Relaxed structures from a DFT study of Y in place of Zr paired with a vacancy of O at the 180° domain wall on (010) in polar orthorhombic (Pca21) ZrO2

They can include metastable forms and reference structures, such as a clean host or a free molecule. Learned potentials proposed many of the starting structures, and made any amorphous part.

The defect with the wall at one place (O175YZr87, charge +1), relaxed in r2SCAN+rVV10:
263
Lattice="5.0826 5.2714 0 -5.0826 5.2714 0 0.0003 -0.0006 55.8337" pbc="T T T"
O -1.295 1.559 0.061
O -3.838 6.348 0.068
O 1.244 6.348 0.068
O -1.295 6.831 0.061
Zr 0.004 2.664 1.246
Zr -2.525 5.258 1.247
Zr 2.557 5.258 1.247
Zr 0.004 7.935 1.246
O 1.25 1.649 2.538
O -1.268 3.691 2.53
O -3.811 4.25 2.529
O 1.272 4.25 2.529
O -1.289 6.293 2.533
O 3.794 6.292 2.533
O 1.25 6.92 2.538
O -1.268 8.963 2.53
Zr -0.01 0.012 3.794
Zr -2.563 2.676 3.793
Zr 2.519 2.675 3.793
Zr -0.01 5.284 3.794
O -1.253 1.595 4.995
O -3.797 6.379 5.001
O 1.286 6.378 5.001
O -1.253 6.867 4.995
O 1.388 3.782 5.145
O 1.388 9.053 5.145
O -1.152 4.194 5.152
O 3.93 4.194 5.152
Zr 0.08 2.564 6.268
Zr -2.455 5.419 6.269
Zr 2.628 5.419 6.269
Zr 0.08 7.835 6.268
O -0.723 0.791 7.317
O 1.82 1.931 7.315
O -0.723 6.063 7.317
O 1.82 7.202 7.315
O -0.752 3.436 7.912
O -3.295 4.559 7.912
O 1.788 4.559 7.912
O -0.752 8.708 7.912
Zr -2.506 2.826 8.946
Zr 2.576 2.826 8.946
Zr 0.036 5.171 8.948
Zr 0.036 10.442 8.948
O -1.224 1.479 9.975
O -3.765 6.523 9.975
O 1.317 6.523 9.975
O -1.223 6.75 9.975
O -3.749 3.891 10.332
O 1.333 3.892 10.332
O -1.209 4.111 10.332
O 3.874 4.11 10.332
Zr 0.05 2.529 11.315
Zr -2.491 5.477 11.313
Zr 2.592 5.477 11.313
Zr 0.05 7.801 11.315
O -0.664 0.757 12.337
O 1.878 1.981 12.337
O -0.666 6.03 12.339
O 1.877 7.252 12.337
O -0.651 3.389 13.036
O -3.194 4.624 13.036
O 1.89 4.624 13.037
O -0.65 8.66 13.037
Zr -2.485 2.851 14.008
Zr 2.599 2.851 14.008
Zr 0.059 5.166 14.01
Zr 0.058 10.436 14.01
O -1.214 1.47 15.025
O 1.327 6.55 15.027
O -3.754 6.55 15.027
O -1.214 6.743 15.031
O -3.734 3.912 15.409
O 1.348 3.909 15.409
O -1.195 4.113 15.406
O 3.889 4.11 15.409
Zr 0.057 2.534 16.363
Zr -2.481 5.49 16.362
Zr 2.602 5.49 16.366
Zr 0.062 7.809 16.368
O -0.655 0.768 17.399
O 1.871 1.977 17.414
O -0.666 6.051 17.408
O 1.89 7.259 17.398
O -0.631 3.401 18.086
O -3.171 4.637 18.099
O 1.914 4.629 18.094
O -0.619 8.67 18.102
Zr -2.453 2.867 19.058
Zr 2.631 2.853 19.059
Zr -4.982 5.191 19.061
Zr 0.087 5.174 19.057
O -1.186 1.502 20.086
O 1.346 6.552 20.095
O -1.194 6.765 20.125
O -3.716 6.536 20.155
O 3.924 4.143 20.443
O -1.167 4.162 20.441
O -3.693 3.901 20.482
O 1.384 3.882 20.457
Zr 0.07 2.546 21.444
Zr 2.63 5.482 21.413
Zr 0.07 7.835 21.401
Zr -2.455 5.475 21.476
O -0.754 0.849 22.506
O 1.747 7.177 22.518
O -0.8 6.226 22.614
O 1.702 1.897 22.679
O -0.73 3.545 23.017
O 1.882 4.593 23.081
O -0.616 8.819 23.094
O -3.184 4.654 23.183
Zr -2.412 2.792 24.031
Zr 0.178 5.204 24.099
Zr -2.256 8.106 24.065
Zr -4.943 5.281 24.177
O -1.069 1.611 25.023
O -1.216 6.788 25.347
O 1.375 3.632 25.36
O -1.121 4.168 25.429
O 1.41 6.331 25.366
O 1.345 8.935 25.372
O 3.909 4.26 25.45
O -3.915 6.277 25.944
Zr -0.092 2.627 26.503
Zr 0.063 7.897 26.603
Zr -2.466 5.071 26.676
Zr 2.468 5.09 26.711
O 3.8 6.354 27.719
O -1.275 3.616 27.917
O 1.24 3.906 27.917
O -3.784 4.032 27.868
O -1.308 8.816 27.889
O 1.082 6.625 27.951
O -1.7 6.238 28.134
Zr 2.463 7.809 29.205
Y -0.117 10.408 29.208
Zr -0.078 5.195 29.259
Zr -2.498 7.867 29.382
O 1.092 3.696 30.402
O -1.432 4.114 30.375
O -3.8 6.42 30.351
O 1.183 8.871 30.423
O -1.389 1.449 30.51
O 3.612 4.026 30.451
O 1.19 6.298 30.503
O -1.288 6.681 30.618
Zr -0.189 2.691 31.709
Zr -2.686 5.142 31.688
Zr 2.369 5.109 31.756
Zr -0.1 7.954 31.768
O -1.875 3.362 32.728
O 0.666 4.471 32.743
O 0.661 9.785 32.684
O -1.834 8.623 32.776
O 0.778 1.806 33.251
O -1.786 5.996 33.306
O 3.316 6.027 33.289
O 0.796 7.064 33.31
Zr -0.058 0.101 34.389
Zr -0.066 5.37 34.415
Zr -2.602 7.711 34.4
Zr 2.501 7.722 34.413
O 1.182 3.787 35.383
O -1.357 4.032 35.391
O 3.728 4.041 35.39
O 1.182 9.064 35.362
O -1.328 1.385 35.731
O -3.882 6.435 35.721
O 1.209 6.443 35.741
O -1.335 6.658 35.738
Zr -0.067 2.752 36.776
Zr -2.615 5.078 36.775
Zr 2.475 5.073 36.774
Zr -0.067 8.028 36.768
O -1.9 3.296 37.741
O 0.644 4.532 37.744
O -1.895 8.567 37.745
O 0.645 9.805 37.739
O 0.675 1.886 38.438
O -1.874 5.941 38.441
O 3.214 5.945 38.439
O 0.667 7.163 38.442
Zr -0.043 0.125 39.468
Zr -0.043 5.398 39.467
Zr -2.583 7.712 39.47
Zr 2.496 7.712 39.468
O 1.214 3.823 40.429
O -1.328 4.017 40.428
O 3.755 4.018 40.43
O 1.214 9.096 40.429
O -1.313 1.378 40.813
O -3.856 6.463 40.815
O 1.228 6.463 40.815
O -1.313 6.65 40.815
Zr -0.044 2.768 41.819
Zr -2.584 5.078 41.821
Zr 2.498 5.078 41.822
Zr -0.043 8.04 41.82
O -1.886 3.301 42.794
O 0.655 4.548 42.794
O -1.885 8.572 42.795
O 0.655 9.819 42.794
O 0.668 1.909 43.508
O -1.875 5.943 43.508
O 3.208 5.944 43.508
O 0.668 7.18 43.508
Zr -0.032 0.137 44.517
Zr -0.032 5.408 44.517
Zr -2.574 7.719 44.519
Zr 2.508 7.719 44.519
O 1.228 3.835 45.487
O -1.313 4.024 45.487
O 3.769 4.025 45.487
O 1.228 9.106 45.487
O -1.305 1.388 45.874
O -3.847 6.472 45.874
O 1.236 6.472 45.874
O -1.304 6.66 45.874
Zr -0.031 2.776 46.869
Zr -2.571 5.088 46.871
Zr 2.511 5.088 46.871
Zr -0.031 8.047 46.869
O -1.865 3.317 47.859
O 0.676 4.551 47.858
O -1.865 8.588 47.859
O 0.676 9.822 47.858
O 0.677 1.916 48.562
O -1.865 5.955 48.562
O 3.217 5.955 48.562
O 0.677 7.187 48.562
Zr -0.033 0.141 49.565
Zr -0.033 5.412 49.565
Zr -2.575 7.733 49.566
Zr 2.507 7.733 49.566
O 1.231 3.832 50.564
O -1.311 4.046 50.564
O 3.772 4.046 50.564
O 1.231 9.103 50.564
O -1.307 1.418 50.922
O -3.849 6.461 50.923
O 1.233 6.461 50.923
O -1.307 6.689 50.922
Zr -0.021 2.771 51.929
Zr -2.561 5.113 51.932
Zr 2.522 5.113 51.932
Zr -0.021 8.042 51.929
O -1.77 3.385 52.985
O -4.312 4.5 52.985
O 0.77 4.5 52.985
O -1.77 8.656 52.985
O 0.723 1.88 53.579
O -1.82 6.007 53.581
O 3.262 6.007 53.581
O 0.723 7.152 53.579
Zr -0.077 0.107 54.609
Zr -0.077 5.378 54.609
Zr -2.624 7.791 54.609
Zr 2.458 7.791 54.609
O 1.171 3.751 55.747
O 1.171 9.022 55.747
O -1.369 4.154 55.752
O 3.713 4.154 55.752

The defect with the wall at one place (O175YZr87, charge +1), relaxed in r2SCAN+rVV10:
263
Lattice="5.0826 5.2714 0 -5.0826 5.2714 0 0.0003 -0.0006 55.8337" pbc="T T T"
O -1.308 1.561 0.067
O -3.851 6.348 0.072
O 1.232 6.348 0.072
O -1.308 6.832 0.067
Zr -0.007 2.661 1.256
Zr -2.539 5.259 1.257
Zr 2.544 5.259 1.257
Zr -0.007 7.932 1.256
O 1.248 1.645 2.54
O -1.282 3.689 2.536
O -3.824 4.246 2.535
O 1.258 4.246 2.535
O -1.292 6.29 2.536
O 3.791 6.29 2.536
O 1.248 6.917 2.54
O -1.282 8.96 2.536
Zr -2.572 2.672 3.803
Zr 2.51 2.672 3.803
Zr -0.021 5.278 3.804
Zr 5.061 5.278 3.804
O -1.262 1.589 5
O -3.805 6.373 5.005
O 1.278 6.373 5.005
O -1.262 6.86 5
O 1.373 3.777 5.15
O -1.167 4.186 5.155
O 3.915 4.186 5.155
O 1.373 9.048 5.15
Zr 0.07 2.556 6.277
Zr -2.467 5.413 6.278
Zr 2.616 5.413 6.278
Zr 0.07 7.827 6.277
O -0.732 0.782 7.321
O 1.811 1.924 7.32
O -0.732 6.054 7.321
O 1.811 7.195 7.32
O -0.765 3.429 7.917
O -3.307 4.55 7.916
O 1.775 4.55 7.917
O -0.765 8.7 7.917
Zr -2.519 2.818 8.955
Zr 2.564 2.818 8.955
Zr 0.024 5.162 8.957
Zr 0.024 10.433 8.957
O -1.234 1.47 9.979
O -3.776 6.514 9.979
O 1.306 6.514 9.979
O -1.234 6.741 9.979
O 1.32 3.883 10.336
O -1.222 4.101 10.337
O 3.86 4.101 10.337
O 1.32 9.154 10.336
Zr 0.038 2.519 11.323
Zr -2.503 5.468 11.322
Zr 2.58 5.468 11.322
Zr 0.038 7.791 11.323
O -0.675 0.746 12.341
O 1.867 1.972 12.341
O -0.676 6.018 12.342
O 1.867 7.243 12.341
O -0.664 3.379 13.041
O -3.207 4.613 13.041
O 1.877 4.614 13.041
O -0.663 8.65 13.042
Zr -2.498 2.841 14.016
Zr 2.586 2.841 14.017
Zr 0.046 5.155 14.018
Zr 0.044 10.426 14.018
O -1.225 1.458 15.028
O -3.766 6.539 15.031
O 1.315 6.539 15.031
O -1.226 6.731 15.034
O -3.749 3.902 15.413
O 1.333 3.898 15.413
O -1.209 4.1 15.41
O 3.874 4.098 15.413
Zr 0.044 2.522 16.37
Zr -2.494 5.479 16.37
Zr 2.589 5.478 16.373
Zr 0.049 7.797 16.376
O -0.664 0.754 17.402
O 1.862 1.966 17.415
O -0.674 6.035 17.409
O 1.881 7.249 17.4
O -0.644 3.387 18.091
O -3.183 4.625 18.104
O 1.9 4.618 18.099
O -0.632 8.657 18.107
Zr 2.614 2.841 19.067
Zr -2.468 2.853 19.066
Zr 0.071 5.16 19.065
Zr 0.086 10.449 19.069
O -1.199 1.486 20.09
O 1.333 6.541 20.093
O -1.209 6.748 20.121
O -3.73 6.525 20.155
O -1.183 4.143 20.448
O 3.907 4.125 20.448
O -3.71 3.892 20.487
O 1.367 3.873 20.462
Zr 2.617 5.47 21.417
Zr 0.056 7.818 21.405
Zr 0.055 2.531 21.452
Zr -2.469 5.461 21.48
O -0.75 0.821 22.505
O 1.756 7.179 22.504
O -0.786 6.187 22.589
O 1.709 1.888 22.669
O -0.737 3.514 23.035
O 1.87 4.585 23.084
O -0.626 8.792 23.103
O -3.186 4.643 23.2
Zr -2.438 2.772 24.051
Zr 0.154 5.184 24.104
Zr -2.282 8.105 24.075
Zr -4.953 5.259 24.184
O -1.076 1.594 25.032
O 1.414 6.327 25.335
O -1.205 6.773 25.316
O 1.356 3.635 25.368
O -1.143 4.145 25.442
O 1.319 8.92 25.392
O 3.889 4.246 25.455
O -3.905 6.278 25.925
Zr -0.098 2.613 26.509
Zr 0.033 7.87 26.614
Zr -2.473 5.068 26.685
Zr 2.468 5.119 26.705
O 3.825 6.352 27.705
O -1.245 3.629 27.948
O 1.268 3.907 27.927
O -3.761 4.03 27.901
O 1.105 6.631 27.914
O -1.285 8.845 27.915
O -1.642 6.272 28.061
Zr -0.081 5.161 29.233
Zr 2.444 7.831 29.215
Y -0.123 10.389 29.224
Zr -2.483 7.902 29.374
O -3.675 6.341 30.239
O -1.291 1.522 30.447
O 1.074 3.655 30.439
O -1.442 4.161 30.423
O 1.323 6.214 30.39
O 3.599 4.043 30.539
O -1.156 6.75 30.502
O 1.164 8.839 30.484
Zr -0.164 2.644 31.749
Zr -2.654 5.241 31.719
Zr 2.404 5.222 31.8
Zr -0.099 7.901 31.839
O 1.166 1.596 32.946
O -1.509 3.621 32.928
O -4.037 4.282 32.91
O 1.047 4.246 32.958
O 3.687 6.283 33.047
O 1.167 6.839 33.048
O -1.452 8.895 33.02
O -1.403 6.27 33.055
Zr 2.44 2.535 34.318
Zr -0.087 5.297 34.337
Zr 4.982 5.265 34.311
Zr 2.485 7.825 34.339
O -1.396 4.146 35.448
O 1.145 8.959 35.434
O 1.147 3.69 35.457
O 3.692 4.152 35.48
O -1.415 1.475 35.634
O -3.956 6.361 35.582
O 1.123 6.369 35.631
O -1.423 6.747 35.633
Zr -0.148 2.726 36.79
Zr -2.694 5.128 36.781
Zr 2.393 5.121 36.794
Zr -0.15 7.999 36.782
O 3.188 3.349 37.793
O -1.899 3.35 37.776
O 0.641 4.5 37.784
O 0.645 9.777 37.772
O 0.728 1.837 38.37
O -1.825 6.003 38.38
O 3.262 6.01 38.383
O 0.718 7.119 38.382
Zr -0.073 0.12 39.464
Zr -0.075 5.396 39.465
Zr -2.614 7.73 39.468
Zr 2.467 7.733 39.464
O 1.172 3.813 40.44
O -1.37 4.044 40.44
O 3.714 4.045 40.443
O 1.172 9.086 40.438
O -1.349 1.399 40.799
O -3.893 6.458 40.799
O 1.192 6.461 40.802
O -1.349 6.669 40.803
Zr -0.082 2.771 41.829
Zr -2.623 5.09 41.83
Zr 2.46 5.09 41.83
Zr -0.081 8.043 41.83
O -1.913 3.312 42.802
O 3.17 3.312 42.804
O 0.628 4.551 42.802
O 0.629 9.822 42.803
O 0.65 1.908 43.503
O -1.893 5.957 43.504
O 3.191 5.957 43.504
O 0.649 7.18 43.505
Zr -0.06 0.141 44.525
Zr -0.06 5.413 44.525
Zr -2.602 7.727 44.526
Zr 2.481 7.727 44.526
O 1.199 3.838 45.492
O -1.343 4.033 45.492
O 3.74 4.033 45.492
O 1.199 9.11 45.493
O -1.331 1.396 45.876
O -3.873 6.476 45.876
O 1.21 6.476 45.876
O -1.331 6.667 45.876
Zr -0.058 2.781 46.878
Zr -2.599 5.094 46.88
Zr 2.484 5.094 46.88
Zr -0.058 8.052 46.878
O -1.89 3.322 47.864
O 3.192 3.322 47.864
O 0.65 4.555 47.864
O 0.65 9.827 47.864
O 0.655 1.919 48.565
O -1.887 5.961 48.565
O 3.196 5.961 48.565
O 0.655 7.19 48.565
Zr -0.056 0.145 49.574
Zr -0.056 5.416 49.574
Zr -2.598 7.738 49.575
Zr 2.485 7.738 49.575
O 1.208 3.835 50.569
O -1.334 4.051 50.569
O 3.748 4.051 50.569
O 1.207 9.106 50.569
O -1.328 1.421 50.926
O -3.87 6.465 50.927
O 1.213 6.465 50.927
O -1.328 6.693 50.926
Zr -0.042 2.773 51.939
Zr -2.582 5.117 51.941
Zr 2.5 5.117 51.941
Zr -0.042 8.045 51.939
O -1.792 3.387 52.989
O -4.334 4.504 52.989
O 0.749 4.504 52.989
O -1.792 8.658 52.989
O 0.707 1.882 53.584
O -1.836 6.01 53.586
O 3.247 6.01 53.586
O 0.707 7.154 53.584
Zr -0.094 0.108 54.619
Zr -0.094 5.379 54.619
Zr -2.64 7.792 54.618
Zr 2.443 7.792 54.618
O 1.152 3.751 55.751
O -1.389 4.156 55.756
O 3.694 4.156 55.756
O 1.151 9.022 55.751

The defect with the wall at one place (O175YZr87, charge +1), relaxed in r2SCAN+rVV10:
263
Lattice="5.0826 5.2714 0 -5.0826 5.2714 0 0.0003 -0.0006 55.8337" pbc="T T T"
O -1.339 1.563 0.074
O -3.88 6.353 0.071
O 1.203 6.353 0.071
O -1.339 6.834 0.075
Zr -0.034 2.657 1.257
Zr -2.582 5.251 1.256
Zr 2.5 5.251 1.256
Zr -0.034 7.929 1.257
O 1.205 1.626 2.54
O -1.321 3.668 2.538
O -3.861 4.229 2.539
O 1.221 4.229 2.539
O -1.337 6.27 2.543
O 3.745 6.27 2.543
O 1.205 6.898 2.54
O -1.321 8.939 2.538
Zr 2.473 2.642 3.803
Zr -0.075 5.245 3.803
Zr 5.008 5.244 3.803
Zr 2.473 7.913 3.803
O -1.315 1.546 5.006
O -3.855 6.332 5.003
O 1.228 6.332 5.003
O -1.315 6.817 5.006
O 1.325 3.734 5.156
O -1.217 4.144 5.152
O 3.865 4.144 5.152
O 1.325 9.005 5.156
Zr 0.021 2.509 6.276
Zr -2.523 5.364 6.276
Zr 2.559 5.364 6.276
Zr 0.021 7.781 6.276
O 1.754 1.868 7.321
O -0.786 5.999 7.32
O 4.297 5.999 7.32
O 1.754 7.14 7.321
O -0.824 3.371 7.916
O -3.364 4.495 7.917
O 1.718 4.495 7.917
O -0.824 8.643 7.917
Zr -2.579 2.762 8.954
Zr 2.504 2.761 8.954
Zr -0.039 5.104 8.953
Zr -0.038 10.375 8.953
O -1.3 1.408 9.977
O -3.84 6.455 9.976
O 1.242 6.455 9.976
O -1.3 6.679 9.977
O 1.256 3.823 10.336
O -1.285 4.04 10.336
O 3.797 4.04 10.336
O 1.256 9.094 10.336
Zr -0.028 2.456 11.317
Zr -2.57 5.404 11.318
Zr 2.513 5.404 11.318
Zr -0.028 7.728 11.317
O 1.8 1.907 12.336
O -0.741 5.951 12.337
O 4.342 5.951 12.336
O 1.8 7.178 12.336
O -0.734 3.308 13.04
O -3.275 4.548 13.04
O 1.808 4.548 13.04
O -0.734 8.579 13.04
Zr -2.572 2.772 14.012
Zr 2.511 2.772 14.013
Zr -0.031 5.083 14.011
Zr -0.031 10.354 14.012
O -1.305 1.383 15.022
O -3.845 6.469 15.023
O 1.237 6.469 15.022
O -1.305 6.655 15.025
O 1.254 3.829 15.411
O -1.287 4.023 15.409
O 3.796 4.022 15.411
O 1.255 9.102 15.41
Zr -0.034 2.446 16.361
Zr -2.574 5.403 16.362
Zr 2.508 5.404 16.364
Zr -0.03 7.718 16.364
O 1.797 1.897 17.393
O -0.74 5.947 17.392
O 4.346 5.944 17.389
O 1.808 7.177 17.385
O -0.718 3.296 18.098
O -3.259 4.549 18.103
O 1.822 4.547 18.101
O -0.716 8.571 18.101
Zr -2.561 2.769 19.062
Zr 2.519 2.767 19.056
Zr -0.024 5.075 19.06
Zr -0.012 10.354 19.057
O -1.296 1.381 20.081
O -3.829 6.46 20.103
O 1.241 6.465 20.07
O -1.306 6.655 20.083
O 1.271 3.812 20.471
O -1.278 4.028 20.457
O 3.81 4.022 20.454
O 1.27 9.094 20.475
Zr -0.025 2.436 21.429
Zr -2.563 5.394 21.426
Zr 2.525 5.389 21.4
Zr -0.037 7.723 21.401
O -0.747 5.968 22.446
O 1.761 7.142 22.438
O 1.754 1.858 22.549
O 4.335 5.939 22.457
O -0.746 3.323 23.106
O 1.835 4.529 23.134
O -3.254 4.56 23.178
O -0.705 8.599 23.153
Zr -2.583 2.725 24.067
Zr 0.044 5.092 24.07
Zr 0.013 10.36 24.139
Zr 2.576 2.767 24.152
O -1.281 1.397 25.058
O -1.258 6.642 25.141
O 1.282 6.404 25.18
O -1.249 3.995 25.426
O 1.283 3.763 25.514
O 3.832 4.055 25.506
O -3.801 6.454 25.48
O 1.289 9.015 25.49
Zr -0.157 2.498 26.42
Zr -2.456 5.227 26.46
Zr 2.542 5.384 26.548
Zr -0.024 7.72 26.545
O 4.275 6.093 27.458
O -0.896 6.035 27.587
O 1.711 7.107 27.611
O -0.78 3.391 28.133
O 1.725 4.337 28.142
O -3.244 4.588 28.144
O -0.868 8.616 28.146
Zr -2.535 2.819 29.263
Zr 0.018 5.162 29.25
Y 0.005 10.452 29.255
Zr 2.647 2.913 29.476
O 1.33 6.5 30.248
O -3.689 6.64 30.189
O -1.263 1.548 30.328
O -1.161 6.745 30.288
O -1.24 4.147 30.543
O 1.333 9.133 30.634
O 1.272 3.968 30.655
O 3.79 4.04 30.717
Zr -2.511 5.466 31.648
Zr 0.021 2.56 31.66
Zr 2.552 5.499 31.696
Zr 0.056 7.8 31.696
O -0.725 0.786 32.669
O 1.797 1.939 32.655
O -0.76 6.056 32.693
O 1.782 7.186 32.72
O -0.755 3.439 33.265
O -3.276 4.572 33.273
O 1.815 4.567 33.307
O -0.715 8.68 33.319
Zr 2.609 2.782 34.346
Zr 0.064 10.473 34.347
Zr -2.472 2.805 34.367
Zr 0.07 5.211 34.358
O -1.151 1.576 35.435
O -3.693 6.419 35.436
O 1.383 6.426 35.461
O -1.157 6.84 35.456
O 1.254 3.743 35.603
O -1.283 4.245 35.602
O 3.796 4.243 35.611
O 1.258 9.027 35.609
Zr -0.045 2.667 36.83
Zr -2.593 5.323 36.831
Zr 2.49 5.312 36.833
Zr -0.046 7.939 36.833
O 1.255 1.631 38.064
O -1.356 3.673 38.054
O -3.894 4.306 38.059
O 1.186 4.302 38.057
O -1.291 6.345 38.076
O 3.795 6.345 38.066
O 1.248 6.903 38.078
O -1.352 8.944 38.065
Zr -0.032 0.053 39.377
Zr 2.518 2.636 39.38
Zr -0.027 5.328 39.38
Zr 2.518 7.913 39.376
O 1.2 3.738 40.534
O -1.34 4.219 40.535
O 3.743 4.218 40.539
O 1.2 9.009 40.534
O -1.386 1.541 40.678
O -3.928 6.415 40.679
O 1.154 6.416 40.688
O -1.387 6.812 40.684
Zr -0.112 2.77 41.845
Zr -2.656 5.182 41.845
Zr 2.427 5.181 41.847
Zr -0.11 8.042 41.847
O -1.854 3.401 42.854
O 3.23 3.402 42.856
O 0.688 4.544 42.856
O 0.689 9.816 42.856
O 0.756 1.886 43.442
O -1.786 6.058 43.444
O 3.298 6.059 43.443
O 0.755 7.158 43.445
Zr -0.047 0.164 44.522
Zr -0.047 5.436 44.522
Zr -2.588 7.779 44.52
Zr 2.495 7.78 44.52
O 1.199 3.853 45.511
O -1.342 4.088 45.511
O 3.741 4.088 45.512
O 1.199 9.125 45.511
O -1.331 1.443 45.866
O -3.872 6.498 45.867
O 1.211 6.498 45.867
O -1.331 6.714 45.867
Zr -0.061 2.808 46.887
Zr -2.602 5.13 46.886
Zr 2.48 5.13 46.886
Zr -0.06 8.079 46.886
O -1.885 3.356 47.877
O 3.198 3.356 47.878
O 0.657 4.58 47.878
O 0.657 9.852 47.878
O 0.661 1.94 48.566
O -1.88 5.995 48.566
O 3.203 5.995 48.565
O 0.661 7.211 48.566
Zr -0.062 0.168 49.578
Zr -0.063 5.439 49.578
Zr -2.603 7.765 49.578
Zr 2.479 7.765 49.578
O 1.198 3.855 50.577
O -1.343 4.075 50.577
O 3.74 4.075 50.577
O 1.198 9.127 50.577
O -1.339 1.444 50.932
O -3.88 6.486 50.932
O 1.202 6.486 50.932
O -1.339 6.716 50.932
Zr -0.055 2.792 51.944
Zr -2.597 5.135 51.943
Zr 2.486 5.135 51.943
Zr -0.055 8.064 51.944
O -1.805 3.406 52.998
O 3.278 3.406 52.998
O -4.346 4.52 52.998
O 0.737 4.52 52.998
O 0.684 1.897 53.59
O -1.856 6.028 53.589
O 3.227 6.028 53.589
O 0.684 7.168 53.59
Zr 2.422 2.532 54.62
Zr -0.123 5.387 54.62
Zr 4.96 5.387 54.62
Zr 2.422 7.803 54.62
O 1.127 3.755 55.761
O -1.415 4.16 55.758
O 3.667 4.16 55.758
O 1.127 9.027 55.761
